Relaxed structures from a DFT study of W on Al's site at the antiphase boundary on (112) in RuAl (Pm-3m)

They can include metastable forms and reference structures, such as a clean host or a free molecule. Learned potentials proposed many of the starting structures, and made any amorphous part.

A guest at one site (Al79Ru80W), relaxed in r2SCAN:
160
Lattice="8.4377 0 0 0 10.334 0 0 -1.3438 24.4593" pbc="T T T"
Al 2.109 1.094 0.57
Al 6.329 1.094 0.57
Ru 2.111 3.678 0.572
Ru 6.327 3.678 0.572
Al 2.109 6.261 0.571
Al 6.329 6.261 0.571
Ru 2.109 8.843 0.573
Ru 6.328 8.843 0.573
Ru 0 1.941 1.786
Ru 4.219 1.942 1.786
Al 0 4.527 1.779
Al 4.219 4.526 1.785
Ru 0 7.108 1.787
Ru 4.219 7.108 1.788
Al 0 9.692 1.785
Al 4.219 9.692 1.783
Ru 2.11 0.206 2.999
Ru 6.328 0.206 2.999
Al 2.11 2.791 2.998
Al 6.328 2.791 2.998
Ru 2.109 5.374 3.002
Ru 6.329 5.374 3.002
Al 2.11 7.958 3.003
Al 6.328 7.958 3.003
Al 0 1.062 4.214
Al 4.219 1.059 4.214
Ru 0 3.646 4.205
Ru 4.219 3.642 4.215
Al 0 6.229 4.22
Al 4.219 6.226 4.219
Ru 0 8.809 4.215
Ru 4.219 8.808 4.213
Ru 2.113 1.918 5.424
Ru 6.324 1.918 5.424
Al 2.109 4.495 5.44
Al 6.329 4.495 5.44
Ru 2.11 7.08 5.432
Ru 6.328 7.08 5.432
Al 2.108 9.666 5.431
Al 6.329 9.666 5.431
Ru 0 0.192 6.64
Ru 4.219 0.185 6.637
Al 0 2.771 6.628
Ru 0 5.349 6.647
Ru 4.219 5.344 6.643
Al 4.219 2.759 6.668
Al 0 7.919 6.654
Al 4.219 7.922 6.65
Al 2.117 1.019 7.849
Al 6.321 1.019 7.849
Ru 2.101 3.599 7.874
Ru 6.337 3.599 7.874
Al 2.106 6.174 7.874
Al 6.331 6.174 7.874
Ru 2.109 8.774 7.853
Ru 6.329 8.774 7.853
Al 0 4.453 9.046
Al 4.219 4.451 9.042
Al 0 9.596 9
Al 4.219 9.597 9.011
Ru 0 1.841 9.12
Ru 4.219 1.853 9.135
Ru 0 7.022 9.125
Ru 4.219 7.019 9.099
Al 2.116 2.671 10.25
Al 6.322 2.671 10.25
Al 2.125 7.824 10.215
Al 6.313 7.824 10.215
Ru 2.091 0.07 10.376
Ru 6.346 0.07 10.376
Ru 2.108 5.236 10.425
Ru 6.329 5.236 10.425
W 0 0.924 11.51
Al 4.219 0.967 11.473
Al 0 6.086 11.481
Al 4.219 6.158 11.452
Ru 0 8.692 11.497
Ru 4.219 8.751 11.521
Ru 0 3.487 11.557
Ru 4.219 3.592 11.564
Ru 2.099 9.412 12.824
Ru 6.339 9.412 12.824
Ru 2.108 4.2 12.859
Ru 6.329 4.2 12.859
Al 2.106 6.817 12.924
Al 6.331 6.817 12.924
Al 2.11 1.65 12.99
Al 6.327 1.65 12.99
Ru 0 2.511 14.025
Ru 4.219 2.507 13.992
Ru 0 7.678 13.957
Ru 4.219 7.684 13.967
Al 0 -0.083 14.165
Al 4.219 -0.087 14.166
Al 0 5.077 14.173
Al 4.219 5.085 14.165
Ru 2.113 0.72 15.306
Ru 6.324 0.72 15.306
Ru 2.111 5.893 15.269
Ru 6.326 5.893 15.269
Al 2.107 8.47 15.333
Al 6.33 8.47 15.333
Al 2.11 3.3 15.364
Al 6.328 3.3 15.364
Al 0 1.564 16.533
Al 4.219 1.563 16.528
Ru 0 4.143 16.541
Ru 4.219 4.14 16.535
Al 0 6.735 16.507
Al 4.219 6.732 16.511
Ru 0 9.302 16.53
Ru 4.219 9.296 16.531
Al 2.11 -0.178 17.738
Al 6.328 -0.178 17.738
Al 2.112 4.996 17.728
Al 6.326 4.996 17.728
Ru 2.107 7.567 17.742
Ru 6.33 7.567 17.742
Ru 2.11 2.404 17.756
Ru 6.328 2.404 17.756
Ru 0 0.668 18.963
Ru 4.219 0.666 18.962
Al 0 3.252 18.962
Al 4.219 3.254 18.96
Ru 0 5.838 18.957
Ru 4.219 5.837 18.957
Al 0 8.42 18.955
Al 4.219 8.418 18.955
Ru 2.109 -1.059 20.176
Ru 6.328 -1.059 20.176
Al 2.109 1.525 20.175
Al 6.328 1.525 20.175
Ru 2.109 4.113 20.174
Ru 6.329 4.113 20.174
Al 2.11 6.694 20.169
Al 6.328 6.694 20.169
Al 0 -0.207 21.39
Al 4.219 -0.208 21.389
Ru 0 2.378 21.39
Ru 4.219 2.377 21.388
Al 0 4.961 21.387
Al 4.219 4.961 21.387
Ru 0 7.544 21.387
Ru 4.219 7.543 21.388
Ru 2.11 0.642 22.602
Ru 6.328 0.642 22.602
Al 2.109 3.226 22.604
Al 6.328 3.226 22.604
Ru 2.109 5.81 22.6
Ru 6.329 5.81 22.6
Al 2.109 8.392 22.605
Al 6.328 8.392 22.605
Ru 0 -1.095 23.816
Ru 4.219 -1.096 23.816
Al 0 1.489 23.818
Al 4.219 1.488 23.817
Ru 0 4.073 23.814
Ru 4.219 4.073 23.816
Al 0 6.656 23.818
Al 4.219 6.655 23.818

A guest at one site (Al79Ru80W), relaxed in r2SCAN:
160
Lattice="8.4377 0 0 0 10.334 0 0 -1.3438 24.4593" pbc="T T T"
Al 2.109 1.098 0.573
Al 6.328 1.097 0.57
Ru 2.109 3.682 0.573
Ru 6.328 3.681 0.572
Al 2.109 6.268 0.567
Al 6.328 6.265 0.573
Ru 2.109 8.849 0.574
Ru 6.328 8.848 0.576
Ru 0 1.956 1.788
Ru 4.219 1.956 1.788
Al 4.22 4.54 1.785
Al 8.436 4.54 1.785
Ru 0 7.123 1.79
Ru 4.219 7.123 1.79
Al 0 9.707 1.788
Al 4.218 9.707 1.788
Ru 2.109 0.232 3.006
Ru 6.328 0.23 3.003
Al 2.109 2.816 3.005
Al 6.328 2.815 3.004
Ru 2.109 5.402 2.996
Ru 6.328 5.399 3.007
Al 2.109 7.984 3.009
Al 6.328 7.981 3.011
Al 0.002 1.093 4.222
Al 4.217 1.093 4.222
Ru 4.221 3.676 4.216
Ru 8.435 3.676 4.216
Al 0 6.259 4.228
Al 4.219 6.259 4.228
Ru 0 8.842 4.223
Ru 4.219 8.842 4.223
Ru 2.109 1.969 5.44
Ru 6.328 1.956 5.432
Al 2.109 4.553 5.414
Ru 2.109 7.127 5.442
Ru 6.328 7.12 5.444
Al 2.109 9.705 5.439
Al 6.328 9.705 5.437
Al 6.328 4.541 5.452
Al 4.226 2.811 6.649
Al 8.431 2.811 6.649
Ru 0 0.233 6.652
Ru 4.219 0.233 6.652
Ru 0.012 5.391 6.663
Ru 4.207 5.391 6.663
Al 0.004 7.971 6.67
Al 4.215 7.971 6.67
Al 2.109 1.054 7.84
Al 6.328 1.049 7.854
Ru 6.328 3.647 7.882
Ru 2.109 3.658 7.903
Al 6.328 6.235 7.89
Al 2.109 6.252 7.889
Ru 2.109 8.839 7.885
Ru 6.328 8.823 7.865
Al 4.232 9.68 9.043
Al 8.424 9.68 9.043
Ru 4.223 1.93 9.109
Ru 8.433 1.93 9.109
Al 4.24 4.544 9.056
Al 8.417 4.544 9.056
Ru 0.002 7.105 9.134
Ru 4.217 7.105 9.134
Al 6.328 7.903 10.248
W 2.109 2.719 10.259
Al 6.328 2.734 10.256
Al 2.109 7.898 10.255
Ru 2.109 0.171 10.417
Ru 6.328 0.164 10.435
Ru 2.109 5.321 10.451
Ru 6.328 5.314 10.461
Al 4.228 1.061 11.475
Al 8.429 1.061 11.475
Ru 4.224 3.646 11.54
Ru 8.433 3.646 11.54
Al 0 6.235 11.468
Al 4.219 6.235 11.468
Ru 0 8.841 11.546
Ru 4.219 8.841 11.546
Ru 2.109 9.266 12.82
Ru 6.328 9.264 12.836
Al 2.109 1.534 12.947
Ru 2.109 4.09 12.875
Ru 6.328 4.115 12.865
Al 2.109 6.666 12.949
Al 6.328 6.692 12.946
Al 6.328 1.536 12.954
Ru 0.005 7.612 13.94
Ru 4.214 7.612 13.94
Ru 4.222 2.442 13.952
Ru 8.435 2.442 13.952
Al -0.001 -0.141 14.145
Al 4.22 -0.141 14.145
Al 0.007 5.027 14.146
Al 4.212 5.027 14.146
Ru 2.109 0.641 15.266
Ru 6.328 0.638 15.274
Al 6.328 3.218 15.345
Ru 2.109 5.82 15.289
Ru 6.328 5.808 15.271
Al 2.109 8.392 15.334
Al 6.328 8.386 15.337
Al 2.109 3.22 15.351
Al 0.001 1.508 16.501
Al 4.218 1.508 16.501
Ru 0 4.082 16.524
Ru 4.219 4.082 16.524
Al 4.222 6.678 16.5
Al 8.434 6.678 16.5
Ru 0.001 9.247 16.52
Ru 4.218 9.247 16.52
Al 2.109 -0.228 17.722
Al 6.328 -0.232 17.725
Ru 2.109 2.346 17.74
Ru 6.328 2.344 17.739
Al 2.109 4.935 17.729
Al 6.328 4.937 17.724
Ru 2.109 7.517 17.739
Ru 6.328 7.515 17.738
Ru 0 0.626 18.949
Ru 4.219 0.626 18.949
Al 0 3.21 18.948
Al 4.219 3.21 18.948
Ru 0 5.795 18.948
Ru 4.219 5.795 18.948
Al 0 8.378 18.947
Al 4.219 8.378 18.947
Ru 2.109 -1.09 20.167
Ru 6.328 -1.091 20.169
Al 2.109 1.491 20.167
Al 6.328 1.491 20.167
Ru 2.109 4.076 20.169
Ru 6.328 4.076 20.167
Al 2.109 6.659 20.166
Al 6.328 6.657 20.167
Al 0.001 -0.231 21.382
Al 4.218 -0.231 21.382
Ru 0 2.353 21.382
Ru 4.219 2.353 21.382
Al 0 4.936 21.382
Al 4.219 4.936 21.382
Ru 0 7.52 21.381
Ru 4.219 7.52 21.381
Ru 2.109 0.626 22.599
Ru 6.328 0.626 22.597
Al 2.109 3.21 22.602
Al 6.328 3.209 22.6
Ru 2.109 5.794 22.597
Ru 6.328 5.793 22.599
Al 2.109 8.376 22.601
Al 6.328 8.375 22.603
Ru 0.001 -1.1 23.814
Ru 4.218 -1.1 23.814
Al 0 1.484 23.815
Al 4.219 1.484 23.815
Ru -0.001 4.068 23.814
Ru 4.22 4.068 23.814
Al 0 6.651 23.816
Al 4.219 6.651 23.816

A guest at one site (Al79Ru80W), relaxed in r2SCAN:
160
Lattice="8.4377 0 0 0 10.334 0 0 -1.3438 24.4593" pbc="T T T"
Al 2.109 1.099 0.572
Al 6.328 1.099 0.572
Ru 2.109 3.682 0.573
Ru 6.328 3.682 0.573
Al 2.111 6.266 0.568
Al 6.327 6.266 0.568
Ru 2.11 8.851 0.573
Ru 6.328 8.851 0.573
Ru 0 1.964 1.788
Ru 4.219 1.963 1.789
Al 0 4.548 1.786
Al 4.219 4.547 1.784
Ru 0 7.135 1.775
Ru 4.219 7.131 1.791
Al 0 9.717 1.786
Al 4.219 9.714 1.789
Ru 2.11 0.241 3.008
Ru 6.328 0.241 3.008
Al 2.107 2.825 3.01
Al 6.331 2.825 3.01
Ru 2.112 5.41 3
Ru 6.325 5.41 3
Al 2.109 7.991 3.01
Al 6.328 7.991 3.01
Al 0 1.108 4.221
Al 4.219 1.107 4.225
Ru 0 3.701 4.224
Ru 4.219 3.689 4.213
Al 0 6.29 4.186
Al 4.219 6.275 4.232
Ru 0 8.863 4.219
Ru 4.219 8.856 4.222
Ru 2.106 1.974 5.446
Ru 6.332 1.974 5.446
Al 2.118 4.557 5.429
Al 6.32 4.557 5.429
Ru 2.101 7.134 5.445
Ru 6.336 7.134 5.445
Al 2.109 9.721 5.45
Al 6.329 9.721 5.45
Al 0 2.819 6.638
Al 4.219 2.809 6.631
Ru 0 5.432 6.648
Ru 4.219 0.25 6.658
Ru 0 0.263 6.662
Ru 4.219 5.404 6.664
Al 0 8.019 6.661
Al 4.219 7.998 6.669
Al 2.118 1.086 7.894
Al 6.319 1.086 7.894
Ru 2.108 3.692 7.878
Ru 6.329 3.692 7.878
Al 2.137 6.285 7.886
Al 6.301 6.285 7.886
Ru 2.106 8.855 7.884
Ru 6.332 8.855 7.884
W 0 4.553 9.012
Ru 0 1.964 9.119
Ru 4.219 1.996 9.12
Al 4.219 4.574 9.065
Ru 0 7.134 9.129
Ru 4.219 7.141 9.145
Al 0 9.727 9.056
Al 4.219 9.738 9.059
Al 2.111 2.753 10.277
Al 6.327 2.753 10.277
Al 2.114 7.935 10.264
Al 6.323 7.935 10.264
Ru 2.105 0.185 10.459
Ru 6.333 0.185 10.459
Ru 2.109 5.351 10.456
Ru 6.328 5.351 10.456
Al 0 1.104 11.467
Al 4.219 1.122 11.452
Al 0 6.282 11.476
Al 4.219 6.304 11.478
Ru 0 8.861 11.55
Ru 0 3.699 11.567
Ru 4.219 3.722 11.558
Ru 4.219 8.881 11.558
Ru 2.112 4.055 12.849
Ru 6.325 4.055 12.849
Ru 2.107 9.227 12.841
Ru 6.33 9.227 12.841
Al 2.107 1.475 12.948
Al 6.331 1.475 12.948
Al 2.109 6.645 12.95
Al 6.329 6.645 12.95
Ru 4.219 2.413 13.93
Ru 0 7.573 13.933
Ru 4.219 7.581 13.937
Ru 0 2.402 13.951
Al 0 -0.175 14.144
Al 4.219 -0.168 14.138
Al 0 4.99 14.147
Al 4.219 5.001 14.146
Ru 2.111 0.607 15.271
Ru 6.326 0.607 15.271
Al 2.111 3.185 15.34
Al 6.326 3.185 15.34
Ru 2.11 5.774 15.27
Ru 6.327 5.774 15.27
Al 2.108 8.353 15.336
Al 6.329 8.353 15.336
Al 0 1.48 16.498
Al 4.219 1.483 16.496
Ru 0 4.052 16.522
Ru 4.219 4.054 16.521
Al 0 6.648 16.495
Al 4.219 6.65 16.497
Ru 0 9.219 16.519
Ru 4.219 9.221 16.518
Al 2.109 -0.256 17.722
Al 6.328 -0.256 17.722
Ru 2.109 2.321 17.736
Ru 6.328 2.321 17.736
Al 2.11 4.911 17.723
Al 6.328 4.911 17.723
Ru 2.109 7.489 17.735
Ru 6.329 7.489 17.735
Ru 0 0.607 18.946
Ru 4.219 0.607 18.946
Al 0 3.189 18.946
Al 4.219 3.19 18.946
Ru 0 5.774 18.945
Ru 4.219 5.774 18.946
Al 0 8.358 18.945
Al 4.219 8.356 18.943
Ru 2.11 -1.107 20.165
Ru 6.328 -1.107 20.165
Al 2.109 1.475 20.165
Al 6.328 1.475 20.165
Ru 2.109 4.06 20.166
Ru 6.328 4.06 20.166
Al 2.109 6.642 20.164
Al 6.329 6.642 20.164
Al 0 -0.242 21.379
Al 4.219 -0.242 21.38
Ru 0 2.341 21.381
Ru 4.219 2.341 21.38
Al 0 4.926 21.38
Al 4.219 4.925 21.379
Ru 0 7.509 21.378
Ru 4.219 7.508 21.379
Ru 2.11 0.618 22.597
Ru 6.328 0.618 22.597
Al 2.109 3.201 22.6
Al 6.328 3.201 22.6
Ru 2.111 5.786 22.596
Ru 6.327 5.786 22.596
Al 2.109 8.368 22.599
Al 6.329 8.368 22.599
Ru 0 -1.103 23.812
Ru 4.219 -1.103 23.814
Al 0 1.481 23.815
Al 4.219 1.481 23.813
Ru 0 4.065 23.813
Ru 4.219 4.064 23.811
Al 4.219 6.648 23.815
Al 0 6.651 23.807

A guest at one site (Al79Ru80W), relaxed in r2SCAN:
160
Lattice="8.4377 0 0 0 10.334 0 0 -1.3438 24.4593" pbc="T T T"
Al 2.116 1.09 0.569
Al 6.322 1.09 0.569
Ru 2.115 3.68 0.569
Ru 6.323 3.68 0.569
Al 2.125 6.275 0.565
Al 6.313 6.275 0.565
Ru 2.106 8.846 0.578
Ru 6.332 8.846 0.578
Ru 0 1.958 1.792
Ru 4.219 1.97 1.781
W 0 4.546 1.793
Al 4.219 4.548 1.79
Ru 0 7.135 1.792
Ru 4.219 7.125 1.804
Al 0 9.713 1.79
Al 4.219 9.715 1.79
Ru 2.106 0.246 3.009
Ru 6.332 0.246 3.009
Al 2.125 2.817 3.02
Al 6.313 2.817 3.02
Ru 2.116 5.413 3.017
Ru 6.322 5.413 3.017
Al 2.116 8.002 3.016
Al 6.321 8.002 3.016
Al 0 1.098 4.236
Al 4.219 1.113 4.227
Ru 0 3.684 4.241
Ru 4.219 3.703 4.226
Al 0 6.281 4.242
Ru 0 8.85 4.225
Ru 4.219 8.866 4.233
Al 4.219 6.298 4.257
Ru 2.104 7.142 5.45
Ru 6.333 7.142 5.45
Al 2.106 9.729 5.447
Al 6.331 9.729 5.447
Ru 2.105 1.978 5.45
Ru 6.333 1.978 5.45
Al 2.115 4.559 5.46
Al 6.322 4.559 5.46
Ru 0 0.256 6.665
Ru 4.219 0.26 6.659
Al 0 2.824 6.703
Al 4.219 2.837 6.67
Ru 0 5.42 6.658
Ru 4.219 5.427 6.668
Al 0 8.005 6.678
Al 4.219 8.004 6.675
Al 2.111 1.1 7.901
Al 6.327 1.1 7.901
Ru 2.111 3.695 7.883
Ru 6.327 3.695 7.883
Al 2.107 6.267 7.901
Al 6.33 6.267 7.901
Ru 2.11 8.862 7.878
Ru 6.328 8.862 7.878
Ru 0 1.968 9.137
Ru 4.219 1.972 9.129
Al 0 4.56 9.062
Al 4.219 4.561 9.063
Ru 0 7.138 9.129
Ru 4.219 7.139 9.129
Al 0 9.725 9.062
Al 4.219 9.729 9.059
Al 2.11 2.751 10.257
Al 6.327 2.751 10.257
Al 2.11 7.918 10.254
Al 6.327 7.918 10.254
Ru 2.11 0.17 10.462
Ru 6.328 0.17 10.462
Ru 2.109 5.338 10.461
Ru 6.328 5.338 10.461
Al 0 1.097 11.459
Al 4.219 1.103 11.453
Al 0 6.267 11.454
Al 4.219 6.271 11.453
Ru 0 3.687 11.556
Ru 4.219 3.692 11.556
Ru 0 8.856 11.555
Ru 4.219 8.859 11.556
Ru 2.109 4.06 12.839
Ru 6.329 4.06 12.839
Ru 2.109 9.228 12.838
Ru 6.328 9.228 12.838
Al 2.11 1.482 12.941
Al 6.327 1.482 12.941
Al 2.109 6.649 12.939
Al 6.329 6.649 12.939
Ru 0 2.412 13.935
Ru 4.219 2.413 13.934
Ru 0 7.581 13.933
Ru 4.219 7.58 13.933
Al 0 -0.168 14.139
Al 4.219 -0.168 14.139
Al 0 4.999 14.138
Al 4.219 5 14.138
Ru 2.11 0.612 15.266
Ru 6.328 0.612 15.266
Al 2.109 3.19 15.333
Al 6.329 3.19 15.333
Ru 2.11 5.779 15.265
Ru 6.327 5.779 15.265
Al 2.109 8.357 15.332
Al 6.329 8.357 15.332
Al 0 1.484 16.491
Al 4.219 1.484 16.491
Ru 0 4.056 16.516
Ru 4.219 4.055 16.513
Al 0 6.655 16.485
Al 4.219 6.651 16.491
Ru 0 9.223 16.514
Ru 4.219 9.221 16.515
Al 2.11 -0.253 17.717
Al 6.328 -0.253 17.717
Ru 2.109 2.324 17.731
Ru 6.328 2.324 17.731
Al 2.111 4.914 17.715
Al 6.327 4.914 17.715
Ru 2.11 7.492 17.731
Ru 6.328 7.492 17.731
Ru 0 0.608 18.94
Ru 4.219 0.609 18.941
Al 0 3.192 18.942
Al 4.219 3.192 18.938
Ru 0 5.78 18.929
Ru 4.219 5.776 18.941
Al 0 8.361 18.939
Al 4.219 8.358 18.943
Ru 2.11 -1.106 20.16
Ru 6.328 -1.106 20.16
Al 2.106 1.477 20.162
Al 6.332 1.477 20.162
Ru 2.112 4.064 20.156
Ru 6.326 4.064 20.156
Al 2.11 6.643 20.161
Al 6.328 6.643 20.161
Al 0 4.939 21.347
Al 0 -0.24 21.374
Al 4.219 -0.241 21.377
Ru 4.219 2.341 21.367
Ru 0 2.35 21.38
Al 4.219 4.925 21.382
Ru 0 7.515 21.372
Ru 4.219 7.509 21.378
Ru 2.105 0.62 22.595
Ru 6.332 0.62 22.595
Al 2.116 3.203 22.586
Al 6.322 3.203 22.586
Ru 2.104 5.783 22.593
Ru 6.334 5.783 22.593
Al 2.106 8.368 22.601
Al 6.331 8.368 22.601
Ru 0 -1.097 23.816
Ru 4.219 -1.112 23.808
Al 0 1.474 23.8
Al 4.219 1.459 23.784
Ru 0 4.07 23.801
Ru 4.219 4.051 23.815
Al 4.219 6.643 23.816
Al 0 6.658 23.807

A guest at one site (Al79Ru80W), relaxed in r2SCAN:
160
Lattice="8.4377 0 0 0 10.334 0 0 -1.3438 24.4593" pbc="T T T"
W 2.109 1.102 0.575
Al 6.328 1.101 0.574
Ru 2.109 3.69 0.575
Ru 6.328 3.678 0.588
Al 2.109 6.269 0.574
Al 6.328 6.268 0.574
Ru 2.109 8.848 0.576
Ru 6.328 8.857 0.564
Ru 4.225 1.968 1.799
Ru 8.432 1.968 1.799
Al 4.225 4.558 1.795
Al 8.431 4.558 1.795
Ru 0.003 7.136 1.792
Ru 4.216 7.136 1.792
Al 4.234 9.707 1.8
Al 8.422 9.707 1.8
Ru 2.109 0.237 3.025
Ru 6.328 0.255 3.01
Al 2.109 2.832 3.026
Al 6.328 2.848 3.043
Ru 2.109 5.403 3.009
Ru 6.328 5.418 3.017
Al 2.109 7.983 3.019
Al 6.328 7.998 3.012
Al 4.226 1.107 4.24
Al 8.431 1.107 4.24
Ru 0.005 3.688 4.23
Ru 4.214 3.688 4.23
Al 0.003 6.276 4.226
Al 4.216 6.276 4.226
Ru 0.005 8.858 4.23
Ru 4.213 8.858 4.23
Ru 2.109 1.967 5.446
Al 6.328 4.559 5.449
Ru 6.328 7.142 5.449
Al 6.328 9.727 5.445
Ru 6.328 1.976 5.459
Al 2.109 4.558 5.454
Ru 2.109 7.136 5.454
Al 2.109 9.712 5.479
Ru 4.22 0.258 6.665
Ru 8.436 0.258 6.665
Al 0.003 2.836 6.674
Al 4.215 2.836 6.674
Ru -0.001 5.427 6.661
Ru 4.219 5.427 6.661
Al 0 8.004 6.675
Al 4.219 8.004 6.675
Al 2.109 1.099 7.901
Al 6.328 1.099 7.903
Ru 2.109 3.695 7.879
Ru 6.328 3.696 7.877
Al 2.109 6.265 7.902
Al 6.328 6.268 7.9
Ru 2.109 8.859 7.888
Ru 6.328 8.862 7.877
Ru -0.001 1.971 9.128
Ru 4.219 1.971 9.128
Al 4.22 4.56 9.06
Al 8.437 4.56 9.06
Ru 0 7.137 9.128
Ru 4.219 7.137 9.128
Al 4.22 9.727 9.062
Al 8.436 9.727 9.062
Al 2.109 2.75 10.253
Al 6.328 2.752 10.254
Al 2.109 7.915 10.26
Al 6.328 7.918 10.253
Ru 2.109 0.17 10.458
Ru 6.328 0.17 10.46
Ru 2.109 5.337 10.46
Ru 6.328 5.338 10.459
Al 0.001 1.101 11.453
Al 4.218 1.101 11.453
Al 0 6.268 11.453
Al 4.219 6.268 11.453
Ru 0 3.69 11.554
Ru 4.219 3.69 11.554
Ru 0 8.856 11.554
Ru 4.219 8.856 11.554
Ru 2.109 4.061 12.837
Ru 6.328 4.061 12.837
Ru 2.109 9.228 12.838
Ru 6.328 9.228 12.838
Al 2.109 1.482 12.939
Al 6.328 1.482 12.937
Al 2.109 6.649 12.939
Al 6.328 6.65 12.94
Ru -0.001 2.414 13.932
Ru 4.22 2.414 13.932
Ru 0 7.58 13.933
Ru 4.219 7.58 13.933
Al 0 -0.168 14.137
Al 4.218 -0.168 14.137
Al 0 4.999 14.138
Al 4.219 4.999 14.138
Ru 2.109 0.612 15.265
Ru 6.328 0.613 15.263
Al 2.109 3.192 15.327
Al 6.328 3.19 15.332
Ru 2.109 5.779 15.263
Ru 6.328 5.779 15.265
Al 2.109 8.357 15.332
Al 6.328 8.356 15.331
Al 4.22 1.485 16.488
Al 8.437 1.485 16.488
Ru 0 4.056 16.514
Ru 4.219 4.056 16.514
Al -0.001 6.652 16.49
Al 4.22 6.652 16.49
Ru 0 9.222 16.514
Ru 4.219 9.222 16.514
Al 2.109 -0.254 17.717
Al 6.328 -0.252 17.714
Ru 2.109 2.327 17.72
Ru 6.328 2.325 17.732
Al 2.109 4.915 17.715
Al 6.328 4.914 17.718
Ru 2.109 7.49 17.729
Ru 6.328 7.492 17.731
Ru 4.221 0.611 18.936
Ru 8.436 0.611 18.936
Al 0 3.192 18.941
Al 4.219 3.192 18.941
Ru 0 5.776 18.94
Ru 4.219 5.776 18.94
Al 0.003 8.36 18.942
Al 4.215 8.36 18.942
Al 2.109 1.49 20.132
Ru 2.109 -1.097 20.164
Ru 6.328 -1.106 20.152
Al 6.328 1.475 20.167
Ru 2.109 4.068 20.156
Ru 6.328 4.062 20.162
Al 2.109 6.645 20.158
Al 6.328 6.643 20.162
Al 4.225 -0.24 21.366
Al 8.431 -0.24 21.366
Ru 0.005 2.34 21.376
Ru 4.214 2.34 21.376
Al 0.003 4.924 21.38
Al 4.216 4.924 21.38
Ru 0.004 7.51 21.377
Ru 4.215 7.51 21.377
Ru 2.109 0.624 22.584
Ru 6.328 0.606 22.598
Al 2.109 3.213 22.591
Al 6.328 3.197 22.601
Ru 2.109 5.792 22.599
Ru 6.328 5.776 22.592
Al 6.328 8.346 22.569
Al 2.109 8.362 22.584
Ru 4.224 -1.106 23.809
Ru 8.432 -1.106 23.809
Al 4.234 1.49 23.807
Al 8.423 1.49 23.807
Ru 0.003 4.061 23.816
Ru 4.215 4.061 23.816
Al 4.225 6.638 23.811
Al 8.431 6.638 23.811
